Relaxed structures: Fm-3m Al(100) on P42/mnm Ti2N(111)

8 cells of Al(100) on 2 of Ti2N(111), with [01-1] along [01-1]; the film is strained by +3.2% and −1.4% in the plane and −0.8% along its normal. The learned potential PET-MAD placed the film on the substrate, for up to three pairs of terminations. DFT then relaxed up to 6 Å on each side of the interface, with the rest of the substrate held and the rest of the film rigid, and the same atoms of each slab alone.

The interface (48 Al, 24 N and 48 Ti atoms), relaxed in r2SCAN+rVV10:
120
Lattice="5.7861 0 0 2.6261 11.1323 0 0 0 38.4" pbc="T T F"
N 6.295 3.985 6.994
N 4.715 9.551 6.994
N 3.46 1.754 7.712
N 1.88 7.32 7.712
Ti 5.033 0.563 7.794
Ti 3.453 6.129 7.794
Ti 2.226 0.092 7.931
Ti 4.722 3.398 7.931
Ti 6.432 5.658 7.931
Ti 3.142 8.964 7.931
Ti 1.82 2.997 8.007
Ti 6.026 8.563 8.007
N 4.766 5.144 8.998
N 3.186 10.71 8.998
Ti 3.495 1.729 9.925
Ti 1.916 7.296 9.925
Ti 0.589 1.337 10.111
N 1.834 2.984 10.092
Ti 3.078 4.633 10.11
Ti 4.795 6.904 10.111
N 6.04 8.55 10.092
Ti 7.285 10.199 10.11
Ti 5.988 4.221 10.38
Ti 4.408 9.787 10.38
N 4.741 0.792 11.276
N 3.161 6.358 11.276
Ti 1.912 2.927 12.192
Ti 6.119 8.493 12.192
Ti 3.095 0.255 12.405
Ti 4.806 2.52 12.405
N 6.053 4.17 12.405
Ti 1.515 5.822 12.405
Ti 3.225 8.086 12.405
N 4.473 9.737 12.405
Ti 4.407 5.414 12.618
Ti 2.828 10.98 12.618
N 3.16 1.984 13.547
N 7.366 7.551 13.547
Ti 6.119 4.121 14.477
Ti 4.538 9.687 14.477
Ti 1.528 1.45 14.69
Ti 3.22 3.717 14.674
N 4.473 5.361 14.689
Ti 5.73 7.011 14.682
Ti 7.428 9.287 14.672
N 2.892 10.936 14.686
Ti 4.422 1.056 14.907
Ti 2.841 6.616 14.889
N 1.593 3.177 15.822
N 5.78 8.756 15.809
Ti 4.521 5.29 16.764
Ti 2.951 10.882 16.762
Ti 1.623 4.933 16.933
N 4.5 0.996 16.989
Ti 5.769 2.642 17.007
N 2.902 6.552 16.954
Ti 4.143 8.216 16.968
Ti 5.84 10.5 16.965
Ti 7.043 7.825 17.133
Ti 2.886 2.272 17.184
N 5.824 4.385 18.099
N 4.186 9.971 18.093
Ti 2.898 6.467 19.011
Ti 4.551 0.893 19.084
Ti 5.811 6.17 19.123
Ti 1.691 0.6 19.215
N 2.948 2.22 19.245
N 7.071 7.756 19.195
Ti 2.539 9.354 19.182
Ti 4.295 3.756 19.301
Ti 1.431 3.591 19.426
Ti 5.44 9.021 19.359
Al 4.101 7.609 21.222
Al 7.023 7.635 21.18
Al 3.083 2.131 21.265
Al 5.91 2.083 21.297
Al 3.041 5.04 21.389
Al 6.305 10.536 21.366
Al 5.946 4.946 21.54
Al 3.381 10.441 21.481
Al 1.988 0.738 23.434
Al 1.748 3.489 23.357
Al 4.612 3.468 23.406
Al 4.769 9.067 23.442
Al 7.624 9.065 23.442
Al 4.866 0.715 23.46
Al 1.772 6.293 23.51
Al 4.646 6.284 23.532
Al 3.36 2.097 25.5
Al 6.262 2.112 25.484
Al 3.257 4.864 25.49
Al 6.17 4.87 25.479
Al 3.219 7.689 25.496
Al 6.112 7.68 25.499
Al 3.171 10.46 25.489
Al 6.059 10.459 25.505
Al 1.939 0.713 27.508
Al 4.832 0.713 27.508
Al 1.873 3.496 27.508
Al 4.766 3.496 27.508
Al 1.806 6.279 27.508
Al 4.699 6.279 27.508
Al 4.632 9.062 27.508
Al 7.525 9.062 27.508
Al 3.353 2.103 29.506
Al 6.246 2.103 29.506
Al 3.286 4.886 29.506
Al 6.179 4.886 29.506
Al 3.219 7.67 29.506
Al 6.112 7.67 29.506
Al 3.153 10.453 29.506
Al 6.046 10.453 29.506
Al 1.939 0.711 31.523
Al 4.832 0.711 31.523
Al 1.872 3.494 31.523
Al 4.765 3.494 31.523
Al 1.805 6.277 31.523
Al 4.698 6.277 31.523
Al 4.632 9.06 31.523
Al 7.525 9.06 31.523

The slab of P42/mnm Ti2N(111) alone (24 N and 48 Ti atoms), relaxed in r2SCAN+rVV10:
72
Lattice="5.7861 0 0 2.6261 11.1323 0 0 0 25.6" pbc="T T F"
N 6.295 3.985 6.602
N 4.715 9.551 6.602
N 3.46 1.754 7.319
N 1.88 7.32 7.319
Ti 5.033 0.563 7.401
Ti 3.453 6.129 7.401
Ti 2.226 0.092 7.538
Ti 4.722 3.398 7.539
Ti 6.432 5.658 7.538
Ti 3.142 8.964 7.539
Ti 1.82 2.997 7.614
Ti 6.026 8.563 7.614
N 4.766 5.144 8.606
N 3.186 10.71 8.606
Ti 3.495 1.729 9.532
Ti 1.916 7.296 9.532
Ti 0.589 1.337 9.718
N 1.834 2.984 9.699
Ti 3.078 4.633 9.717
Ti 4.795 6.904 9.718
N 6.04 8.55 9.699
Ti 7.285 10.199 9.717
Ti 5.988 4.221 9.987
Ti 4.408 9.787 9.987
N 4.741 0.792 10.883
N 3.161 6.358 10.883
Ti 1.912 2.927 11.799
Ti 6.119 8.493 11.799
Ti 3.095 0.255 12.012
Ti 4.806 2.52 12.012
N 6.053 4.17 12.012
Ti 1.515 5.822 12.012
Ti 3.225 8.086 12.012
N 4.473 9.737 12.012
Ti 4.407 5.414 12.225
Ti 2.828 10.98 12.225
N 3.16 1.984 13.155
N 7.366 7.551 13.155
Ti 6.119 4.121 14.084
Ti 4.538 9.687 14.084
Ti 1.524 1.447 14.287
Ti 3.228 3.706 14.288
N 4.47 5.365 14.286
Ti 5.73 7.013 14.286
Ti 7.434 9.272 14.288
N 2.89 10.931 14.286
Ti 4.412 1.042 14.509
Ti 2.832 6.608 14.509
N 1.584 3.176 15.417
N 5.79 8.742 15.417
Ti 4.543 5.311 16.366
Ti 2.962 10.877 16.366
N 4.484 0.985 16.562
Ti 5.72 2.644 16.591
Ti 1.641 4.913 16.587
N 2.904 6.551 16.562
Ti 4.14 8.21 16.591
Ti 5.847 10.48 16.586
Ti 2.817 2.247 16.787
Ti 7.023 7.813 16.787
N 5.785 4.375 17.716
N 4.205 9.941 17.715
Ti 4.502 0.967 18.595
Ti 2.923 6.533 18.595
Ti 1.673 0.566 18.743
Ti 4.124 3.8 18.746
Ti 5.879 6.133 18.743
Ti 2.545 9.366 18.747
N 2.879 2.197 19.019
Ti 1.264 3.422 18.951
N 7.086 7.764 19.019
Ti 5.471 8.988 18.951

The strained slab of Fm-3m Al(100) alone (48 Al atoms), relaxed in r2SCAN+rVV10:
48
Lattice="5.7861 0 0 2.6261 11.1323 0 0 0 23.04" pbc="T T F"
Al 3.357 2.12 6.457
Al 6.25 2.12 6.457
Al 3.29 4.903 6.457
Al 6.183 4.903 6.457
Al 3.223 7.686 6.457
Al 6.116 7.686 6.457
Al 3.156 10.469 6.457
Al 6.05 10.469 6.457
Al 1.944 0.728 8.464
Al 4.837 0.728 8.464
Al 1.877 3.511 8.464
Al 4.77 3.511 8.464
Al 1.81 6.295 8.464
Al 4.703 6.295 8.464
Al 4.636 9.078 8.464
Al 7.529 9.078 8.464
Al 3.357 2.12 10.523
Al 6.25 2.12 10.523
Al 3.29 4.903 10.523
Al 6.183 4.903 10.523
Al 3.223 7.686 10.523
Al 6.116 7.686 10.523
Al 3.157 10.469 10.523
Al 6.05 10.469 10.523
Al 1.944 0.729 12.524
Al 4.837 0.729 12.524
Al 1.877 3.512 12.524
Al 4.77 3.512 12.524
Al 1.81 6.295 12.524
Al 4.703 6.295 12.524
Al 4.637 9.078 12.524
Al 7.53 9.078 12.524
Al 3.357 2.119 14.522
Al 6.25 2.119 14.522
Al 3.29 4.902 14.522
Al 6.183 4.902 14.522
Al 3.224 7.685 14.522
Al 6.117 7.685 14.522
Al 3.157 10.468 14.522
Al 6.05 10.468 14.522
Al 1.943 0.727 16.539
Al 4.836 0.727 16.539
Al 1.877 3.51 16.539
Al 4.769 3.51 16.539
Al 1.81 6.293 16.539
Al 4.703 6.293 16.539
Al 4.636 9.076 16.539
Al 7.529 9.076 16.539

The interface (48 Al, 24 N and 48 Ti atoms), relaxed in r2SCAN+rVV10:
120
Lattice="5.7861 0 0 2.6261 11.1323 0 0 0 38.4" pbc="T T F"
Ti 5.054 0.558 7.332
N 3.424 1.782 7.279
Ti 3.474 6.124 7.332
N 1.844 7.348 7.279
Ti 2.204 0.171 7.53
Ti 4.633 3.404 7.523
Ti 6.41 5.737 7.53
Ti 3.053 8.97 7.523
Ti 1.793 3.01 7.659
Ti 5.999 8.577 7.659
N 4.751 5.155 8.568
N 3.171 10.721 8.568
Ti 3.492 1.736 9.511
Ti 1.912 7.302 9.511
Ti 0.593 1.324 9.702
N 1.827 2.99 9.692
Ti 3.09 4.635 9.698
Ti 4.799 6.89 9.702
N 6.033 8.556 9.692
Ti 7.296 10.201 9.698
Ti 5.983 4.22 9.914
Ti 4.403 9.786 9.914
N 4.739 0.792 10.854
N 3.159 6.358 10.854
Ti 1.914 2.926 11.763
Ti 6.121 8.492 11.763
Ti 3.095 0.255 11.981
Ti 4.806 2.52 11.981
N 6.053 4.17 11.981
Ti 1.515 5.822 11.981
Ti 3.225 8.086 11.981
N 4.473 9.737 11.981
Ti 4.407 5.414 12.194
Ti 2.828 10.98 12.194
N 3.16 1.984 13.123
N 7.366 7.551 13.123
Ti 6.119 4.121 14.053
Ti 4.538 9.687 14.053
Ti 1.514 1.449 14.266
Ti 3.225 3.713 14.266
N 4.473 5.364 14.266
Ti 5.721 7.015 14.266
Ti 7.431 9.28 14.266
N 2.893 10.931 14.266
Ti 4.413 1.04 14.478
Ti 2.833 6.61 14.479
N 1.576 3.182 15.395
N 5.785 8.743 15.4
Ti 4.539 5.308 16.335
Ti 2.955 10.86 16.341
N 4.479 0.978 16.546
Ti 1.642 4.906 16.546
N 2.902 6.557 16.549
Ti 5.844 10.464 16.544
Ti 5.737 2.639 16.555
Ti 4.165 8.206 16.574
Ti 2.843 2.246 16.721
Ti 7.053 7.817 16.745
N 5.771 4.388 17.683
N 4.207 9.942 17.704
Ti 4.515 0.906 18.6
Ti 2.95 6.505 18.608
N 2.903 2.16 18.743
Ti 1.608 0.573 18.787
Ti 4.135 3.814 18.825
Ti 5.846 6.137 18.826
N 7.122 7.749 18.779
Ti 2.603 9.367 18.898
Ti 1.277 3.434 18.955
Ti 5.525 9.025 19.017
N 0.023 0.018 20.006
N 4.176 5.583 20.006
Al 5.818 1.905 20.844
Al 2.913 2.116 20.77
Al 2.433 4.977 20.847
Al 4.238 7.474 20.931
Al 7.127 7.664 20.89
Al 6.852 10.528 20.999
Al 5.434 4.649 21.108
Al 4.069 10.387 21.192
Al 3.018 0.689 23.143
Al 2.741 8.968 23.095
Al 5.681 9.004 23.093
Al 5.899 0.62 23.247
Al 3.039 3.473 23.169
Al 2.928 6.251 23.168
Al 5.838 6.276 23.183
Al 5.923 3.359 23.294
Al 1.596 2.015 25.22
Al 4.437 2.018 25.214
Al 1.507 4.824 25.197
Al 4.397 4.823 25.198
Al 4.331 7.608 25.198
Al 7.225 7.599 25.207
Al 4.259 10.361 25.179
Al 7.125 10.357 25.192
Al 0.151 0.639 27.229
Al 3.044 0.639 27.229
Al 2.978 3.422 27.229
Al 5.87 3.422 27.229
Al 2.911 6.205 27.229
Al 5.804 6.205 27.229
Al 2.844 8.988 27.229
Al 5.737 8.988 27.229
Al 1.565 2.029 29.227
Al 4.457 2.029 29.227
Al 1.498 4.812 29.227
Al 4.391 4.812 29.227
Al 4.324 7.595 29.227
Al 7.217 7.595 29.227
Al 4.257 10.378 29.227
Al 7.15 10.378 29.227
Al 0.151 0.637 31.244
Al 3.044 0.637 31.244
Al 2.977 3.42 31.244
Al 5.87 3.42 31.244
Al 2.91 6.203 31.244
Al 5.803 6.203 31.244
Al 2.843 8.986 31.244
Al 5.736 8.986 31.244

The slab of P42/mnm Ti2N(111) alone (24 N and 48 Ti atoms), relaxed in r2SCAN+rVV10:
72
Lattice="5.7861 0 0 2.6261 11.1323 0 0 0 25.6" pbc="T T F"
N 3.424 1.782 6.602
N 1.844 7.348 6.602
Ti 5.054 0.558 6.655
Ti 3.474 6.124 6.655
Ti 4.633 3.404 6.846
Ti 3.053 8.97 6.846
Ti 2.204 0.171 6.853
Ti 6.41 5.737 6.853
Ti 1.793 3.01 6.982
Ti 5.999 8.577 6.982
N 4.751 5.155 7.891
N 3.171 10.721 7.891
Ti 3.492 1.736 8.834
Ti 1.912 7.302 8.834
Ti 0.593 1.324 9.025
N 1.827 2.99 9.015
Ti 3.09 4.635 9.021
Ti 4.799 6.89 9.025
N 6.033 8.556 9.015
Ti 7.296 10.201 9.021
Ti 5.983 4.22 9.237
Ti 4.403 9.786 9.237
N 4.739 0.792 10.177
N 3.159 6.358 10.177
Ti 1.914 2.926 11.086
Ti 6.121 8.492 11.086
Ti 3.095 0.255 11.304
Ti 4.806 2.52 11.304
N 6.053 4.17 11.304
Ti 1.515 5.822 11.304
Ti 3.225 8.086 11.304
N 4.473 9.737 11.304
Ti 4.407 5.414 11.517
Ti 2.828 10.98 11.517
N 3.16 1.984 12.446
N 7.366 7.551 12.446
Ti 6.119 4.121 13.375
Ti 4.538 9.687 13.375
Ti 1.514 1.449 13.588
Ti 3.225 3.713 13.588
N 4.473 5.364 13.588
Ti 5.721 7.015 13.588
Ti 7.431 9.28 13.588
N 2.893 10.931 13.588
Ti 4.399 1.049 13.809
Ti 2.819 6.615 13.809
N 1.576 3.181 14.72
N 5.782 8.748 14.72
Ti 4.54 5.312 15.605
Ti 2.96 10.878 15.605
N 4.476 0.988 15.911
Ti 5.718 2.633 15.898
Ti 1.652 4.912 15.897
N 2.896 6.554 15.911
Ti 4.138 8.199 15.898
Ti 5.858 10.478 15.897
Ti 2.812 2.247 16.081
Ti 7.018 7.813 16.081
N 5.758 4.392 16.998
N 4.178 9.958 16.998
Ti 4.487 0.983 18.009
Ti 2.907 6.549 18.009
Ti 1.607 0.572 18.051
Ti 4.093 3.861 18.054
Ti 5.813 6.138 18.051
Ti 2.513 9.428 18.054
N 2.843 2.222 18.289
Ti 1.256 3.419 18.252
N 7.049 7.788 18.289
Ti 5.462 8.985 18.252
N 4.232 5.547 18.972
N 2.652 11.113 18.972
